Relaxed structures: Ima2 Ca2Al2O5(110) on P42/mnm SnO2(100)

2 cells of Ca2Al2O5(110) on 5 of SnO2(100), with [1-1-1] along [012]; the film is strained by −1.1% and −3.9% in the plane and +1.4% along its normal. The learned potential PET-MAD placed the film on the substrate, for up to three pairs of terminations. DFT then relaxed up to 6 Å on each side of the interface, with the rest of the substrate held and the rest of the film rigid, and the same atoms of each slab alone.

The interface (32 Al, 32 Ca, 160 O and 40 Sn atoms), relaxed in r2SCAN+rVV10:
264
Lattice="-6.4097 4.7519 0 -3.2048 -9.5039 0 0 0 53.76" pbc="T T F"
O -3.206 -7.779 6.829
O -6.411 -3.027 6.829
O -3.206 -3.027 6.829
O -6.41 1.725 6.829
O -3.206 1.725 6.829
Sn -4.808 -7.183 7.864
Sn -8.013 -2.431 7.864
Sn -4.808 -2.431 7.864
Sn -1.603 -2.431 7.864
Sn -4.808 2.321 7.864
O -6.41 -6.079 8.723
O -3.205 -6.079 8.723
O -6.41 -1.327 8.723
O -3.205 -1.327 8.723
O -6.41 3.425 8.723
O -8.013 -3.779 9.38
O -4.809 -3.779 9.38
O -1.604 -3.779 9.38
O -4.809 0.973 9.38
O -1.604 0.973 9.38
Sn -3.206 -9.499 10.265
Sn -6.411 -4.747 10.265
Sn -3.206 -4.747 10.265
Sn -6.411 0.005 10.265
Sn -3.206 0.005 10.265
O -8.013 -5.681 11.173
O -4.809 -5.681 11.173
O -8.013 -0.93 11.173
O -4.809 -0.93 11.173
O -1.604 -0.93 11.173
O -3.205 -8.053 11.724
O -6.41 -3.301 11.724
O -3.205 -3.301 11.724
O -6.41 1.451 11.724
O -3.205 1.451 11.724
Sn -4.807 -7.128 12.637
Sn -8.012 -2.376 12.637
Sn -4.807 -2.376 12.637
Sn -1.602 -2.376 12.637
Sn -4.807 2.376 12.637
O -6.41 -6.204 13.561
O -3.205 -6.204 13.561
O -6.41 -1.452 13.561
O -3.205 -1.452 13.561
O -6.41 3.3 13.561
O -8.012 -3.828 14.09
O -4.807 -3.828 14.09
O -1.602 -3.828 14.09
O -4.807 0.923 14.09
O -1.602 0.924 14.09
Sn -6.41 -4.752 15.013
Sn -3.205 -4.752 15.013
Sn -6.41 0 15.013
Sn -3.205 0 15.013
Sn 0 0 15.013
O -8.012 -5.676 15.937
O -4.807 -5.676 15.937
O -8.012 -0.924 15.937
O -4.807 -0.923 15.937
O -1.602 -0.923 15.937
O -3.205 -8.052 16.465
O -6.41 -3.299 16.465
O -3.205 -3.3 16.465
O -6.41 1.452 16.465
O -3.205 1.452 16.465
Sn -4.807 -7.128 17.389
Sn -8.012 -2.376 17.389
Sn -4.807 -2.376 17.389
Sn -1.602 -2.376 17.389
Sn -4.807 2.376 17.389
O -6.41 -6.204 18.313
O -3.205 -6.204 18.313
O -6.41 -1.452 18.313
O -3.205 -1.452 18.313
O -6.41 3.3 18.313
O -8.012 -3.828 18.841
O -4.807 -3.828 18.841
O -1.602 -3.828 18.841
O -4.807 0.923 18.841
O -1.602 0.924 18.841
Sn -6.41 -4.752 19.765
Sn -3.205 -4.752 19.765
Sn -6.41 0 19.765
Sn -3.205 0 19.765
Sn 0 0 19.765
O -4.803 -5.707 20.637
O -8.017 -5.689 20.677
O -8.005 -0.937 20.686
O -4.811 -0.948 20.662
O -1.605 -0.92 20.677
O -3.165 -8.094 21.247
O -6.409 -3.334 21.271
O -3.198 -3.322 21.268
O -6.416 1.428 21.287
O -3.245 1.398 21.27
Sn -4.799 -7.178 22.063
Sn -4.815 -2.363 22.135
Sn -1.598 -2.334 22.149
Sn -7.991 -2.368 22.175
Sn -4.842 2.436 22.189
O -3.229 -6.151 22.942
O -6.35 -6.14 22.907
O -3.225 -1.385 23.012
O -6.388 -1.349 23.036
O -6.463 3.41 23.077
O -4.809 -3.7 23.712
O -4.82 1.059 23.725
O -1.571 1.094 23.712
O -7.957 -3.679 23.772
O -1.677 -3.643 23.759
Sn -3.161 -0.01 24.447
Sn -6.38 -4.889 24.451
Sn -3.225 -4.859 24.46
Sn -6.506 0.06 24.532
Sn -9.589 -4.681 24.729
O -7.946 -5.892 25.137
O -8.055 -0.998 25.329
O -4.78 -5.528 25.526
O -4.807 -0.688 25.512
O -1.701 -0.677 25.617
O -9.031 -3.848 26.514
O -6.694 0.848 26.697
Ca -7.245 -2.461 27.14
Al -5.215 -0.062 27.122
Ca -5.206 2.882 27.167
Ca -4.554 -5.627 27.898
O -3.085 -3.081 27.932
Al -1.629 -3.999 28.04
O -5.778 -3.767 28.024
O -4.19 0.971 27.966
Al -3.372 -8.749 28.106
O -4.876 -7.999 28.219
O -6.693 -6.08 28.183
O -5.299 -1.363 28.157
O -2.058 -5.681 28.372
Ca -2.65 -0.79 28.417
O -0.372 -0.958 28.517
Al -4.622 -2.847 29.035
Al -3.156 2.006 29.223
O -8.755 -3.414 29.406
O -7.22 1.243 29.528
Ca -6.854 -4.657 29.891
Al -8.229 -1.791 29.942
Al -6.549 2.832 29.997
Ca -5.344 -0.016 30.058
O -4.543 -4.141 30.349
O -3.733 -1.797 30.332
O -4.882 2.51 30.262
O -6.589 -2 30.395
O -2.978 0.57 30.385
O -5.391 -6.551 30.471
Ca -4.01 -8.293 31.253
O -2.815 -6.013 31.257
Ca -2.431 -3.58 31.284
O -1.147 -1.281 31.259
Al -4.626 -5.452 31.69
Al -3.014 -0.712 31.71
Ca -5.287 -2.636 32.104
O -6.506 -4.739 32.164
O -4.866 -0.028 32.209
Ca -3.643 2.124 32.151
O -4.729 -6.747 33.032
O -3.127 -1.995 33.032
O -3.92 -4.377 33.054
O -2.318 0.375 33.054
O -9.261 -3.866 33.275
O -7.659 0.886 33.275
Al -7.739 -4.695 33.374
Al -6.137 0.057 33.374
Ca -2.442 -6.217 33.59
Ca -0.84 -1.465 33.59
O -6.588 -1.631 33.674
O -4.985 3.121 33.674
Al -4.541 -8.127 34.27
Al -2.939 -3.375 34.27
O -6.979 -4.139 34.866
O -5.376 0.613 34.866
Ca -5.054 -5.337 34.952
Ca -3.452 -0.585 34.952
Al -6.31 -2.524 35.169
Al -4.708 2.228 35.169
O -4.592 -2.752 35.267
O -2.99 2 35.267
O -3.554 -7.136 35.509
O -2.763 -4.759 35.488
O -1.952 -2.385 35.509
O -1.161 -0.007 35.488
Ca -8.658 -4.168 36.42
O -7.339 -1.853 36.402
Ca -7.056 0.584 36.42
O -5.736 2.899 36.402
Al -2.853 -6.043 36.832
Al -1.251 -1.291 36.832
Ca -5.074 -7.969 37.239
Ca -3.471 -3.217 37.239
O -4.732 -5.347 37.261
O -3.13 -0.595 37.261
O -2.951 -7.332 38.152
O -2.143 -4.963 38.174
O -1.349 -2.58 38.152
O -0.54 -0.211 38.174
O -7.483 -4.452 38.395
O -5.881 0.3 38.395
Al -5.961 -5.281 38.494
Al -4.359 -0.529 38.494
Ca -7.074 -2.051 38.71
Ca -5.471 2.701 38.71
O -6.412 -6.969 38.794
O -4.81 -2.217 38.794
Al -9.173 -3.96 39.39
Al -7.571 0.792 39.39
O -5.201 -4.724 39.986
O -3.598 0.027 39.986
Ca -3.277 -5.922 40.071
Ca -1.674 -1.171 40.071
Al -4.532 -3.109 40.289
Al -2.93 1.643 40.289
O -4.417 -8.089 40.387
O -2.814 -3.337 40.387
O -8.186 -2.97 40.629
O -7.395 -0.593 40.608
O -6.584 1.782 40.629
O -5.793 4.159 40.608
O -5.591 -2.395 41.442
Ca -6.886 -4.775 41.521
Ca -5.258 0.034 41.545
O -3.96 2.31 41.504
Al -7.481 -1.868 41.945
Al -5.902 2.887 41.966
Ca -3.29 -8.552 42.385
Ca -1.67 -3.797 42.386
O -1.337 -1.215 42.393
O -2.876 -5.953 42.452
O -8.367 -5.52 43.231
O -7.494 -3.159 43.278
O -6.717 -0.818 43.311
O -5.989 1.584 43.255
O -5.548 -4.969 43.363
O -4.001 -0.363 43.414
Ca -5.2 -2.632 43.571
Al -4.108 -5.855 43.689
Al -2.488 -1.148 43.704
Ca -3.632 2.061 43.765
O -4.556 -7.537 44.059
O -2.992 -2.837 44.07
Al -7.369 -4.564 44.479
Al -5.801 0.233 44.538
Ca -7.817 -1.791 45.181
O -1.704 -0.593 45.197
O -3.421 -5.337 45.276
Ca -6.055 2.937 45.351
Al -4.132 -8.505 45.503
O -7.097 -5.985 45.473
O -8.832 -3.916 45.465
Al -2.615 -3.757 45.537
O -7.351 0.683 45.527
O -4.716 1.181 45.565
O -5.448 -1.19 45.735
O -6.156 -3.679 45.762
Al -5.048 -2.638 46.435
Ca -5.365 -5.824 46.597
Ca -3.416 0.01 46.684
O -4.985 -7.965 46.909
O -3.465 -2.981 46.919

The strained slab of Ima2 Ca2Al2O5(110) alone (32 Al, 32 Ca and 80 O atoms), relaxed in r2SCAN+rVV10:
144
Lattice="-6.4097 4.7519 0 -3.2048 -9.5039 0 0 0 33.6" pbc="T T F"
O -8.7 -4.056 6.706
O -6.962 0.737 6.687
Ca -5.071 3.24 6.915
Ca -7.116 -2.58 7.109
Al -5.489 0.152 7.258
O -5.165 -1.35 7.886
O -4.289 1.102 7.889
Al -3.302 -8.788 8.109
O -6.623 -6.082 8.121
Al -1.691 -4.039 8.082
O -5.737 -3.784 8.095
O -3.106 -3.089 8.084
O -4.855 -8.076 8.172
Ca -4.467 -5.595 8.303
O -2.052 -5.764 8.356
O -0.378 -1.042 8.413
Ca -2.699 -0.781 8.445
Al -4.676 -2.803 9.092
Al -3.166 2.008 9.159
O -8.808 -3.476 9.54
O -7.184 1.169 9.539
Ca -6.883 -4.698 9.873
Al -8.18 -1.852 9.931
Al -6.54 2.808 9.919
Ca -5.312 0.007 10.082
O -6.484 -2.045 10.222
O -4.866 2.546 10.246
O -3.783 -1.754 10.337
O -3.011 0.588 10.343
O -5.343 -6.549 10.409
O -4.514 -4.147 10.372
Ca -4.017 -8.309 11.243
O -2.74 -6.003 11.238
O -1.163 -1.292 11.179
Ca -2.422 -3.566 11.26
Al -4.606 -5.452 11.677
Al -3.013 -0.704 11.692
O -6.503 -4.743 12.138
Ca -5.269 -2.652 12.095
Ca -3.626 2.143 12.121
O -4.86 -0.013 12.197
O -4.724 -6.744 13.008
O -3.916 -4.374 13.03
O -3.122 -1.992 13.008
O -2.313 0.378 13.03
Al -7.734 -4.692 13.35
O -9.256 -3.863 13.251
Al -6.132 0.06 13.35
O -7.654 0.889 13.251
Ca -2.437 -6.214 13.566
O -6.583 -1.628 13.65
Ca -0.835 -1.462 13.566
O -4.98 3.124 13.65
Al -4.536 -8.124 14.246
Al -2.934 -3.372 14.246
O -6.974 -4.136 14.842
O -5.371 0.616 14.842
Ca -5.05 -5.334 14.928
Ca -3.447 -0.582 14.928
Al -6.305 -2.521 15.145
Al -4.703 2.231 15.145
O -4.587 -2.749 15.243
O -2.985 2.003 15.243
O -3.549 -7.133 15.485
O -2.758 -4.756 15.464
O -1.947 -2.382 15.485
O -1.156 -0.004 15.464
Ca -8.653 -4.165 16.396
O -7.334 -1.85 16.378
Ca -7.051 0.587 16.396
O -5.731 2.902 16.378
Al -2.848 -6.04 16.808
Al -1.246 -1.288 16.808
Ca -5.069 -7.966 17.215
O -4.727 -5.344 17.237
Ca -3.466 -3.214 17.215
O -3.125 -0.592 17.237
O -2.946 -7.33 18.128
O -2.138 -4.96 18.149
O -1.344 -2.578 18.128
O -0.535 -0.208 18.149
O -7.478 -4.449 18.371
O -5.876 0.303 18.371
Al -5.956 -5.278 18.47
Al -4.354 -0.526 18.47
Ca -7.069 -2.048 18.686
Ca -5.466 2.704 18.686
O -6.407 -6.966 18.77
O -4.805 -2.214 18.77
Al -9.168 -3.958 19.365
Al -7.566 0.795 19.365
Ca -3.272 -5.92 20.047
O -5.196 -4.722 19.962
Ca -1.669 -1.168 20.047
O -3.593 0.03 19.962
Al -4.527 -3.107 20.265
Al -2.925 1.646 20.265
O -4.412 -8.087 20.363
O -2.81 -3.335 20.363
O -8.181 -2.967 20.605
O -7.39 -0.59 20.584
O -6.579 1.785 20.605
O -5.788 4.162 20.584
O -5.586 -2.392 21.418
Ca -6.881 -4.772 21.497
Ca -5.253 0.037 21.521
O -3.955 2.312 21.48
Al -7.476 -1.865 21.921
Al -5.898 2.89 21.942
Ca -3.285 -8.55 22.361
O -2.871 -5.95 22.427
Ca -1.665 -3.794 22.361
O -1.332 -1.212 22.369
O -8.362 -5.517 23.207
O -5.984 1.587 23.231
O -5.543 -4.966 23.339
O -7.489 -3.156 23.254
O -6.712 -0.815 23.287
O -3.997 -0.36 23.39
Ca -5.195 -2.629 23.547
Al -4.103 -5.852 23.665
Al -2.483 -1.145 23.68
Ca -3.627 2.064 23.741
O -4.551 -7.535 24.035
O -2.987 -2.834 24.046
Al -7.364 -4.561 24.455
Al -5.796 0.236 24.513
Ca -7.812 -1.788 25.157
O -1.699 -0.59 25.173
O -3.417 -5.334 25.252
Ca -6.05 2.94 25.327
O -7.092 -5.982 25.449
O -8.828 -3.913 25.441
Al -4.127 -8.502 25.479
Al -2.611 -3.754 25.513
O -7.346 0.686 25.503
O -4.711 1.184 25.541
O -6.152 -3.676 25.738
O -5.443 -1.187 25.711
Al -5.043 -2.635 26.411
Ca -5.361 -5.821 26.573
Ca -3.411 0.013 26.66
O -4.98 -7.962 26.885
O -3.46 -2.978 26.895
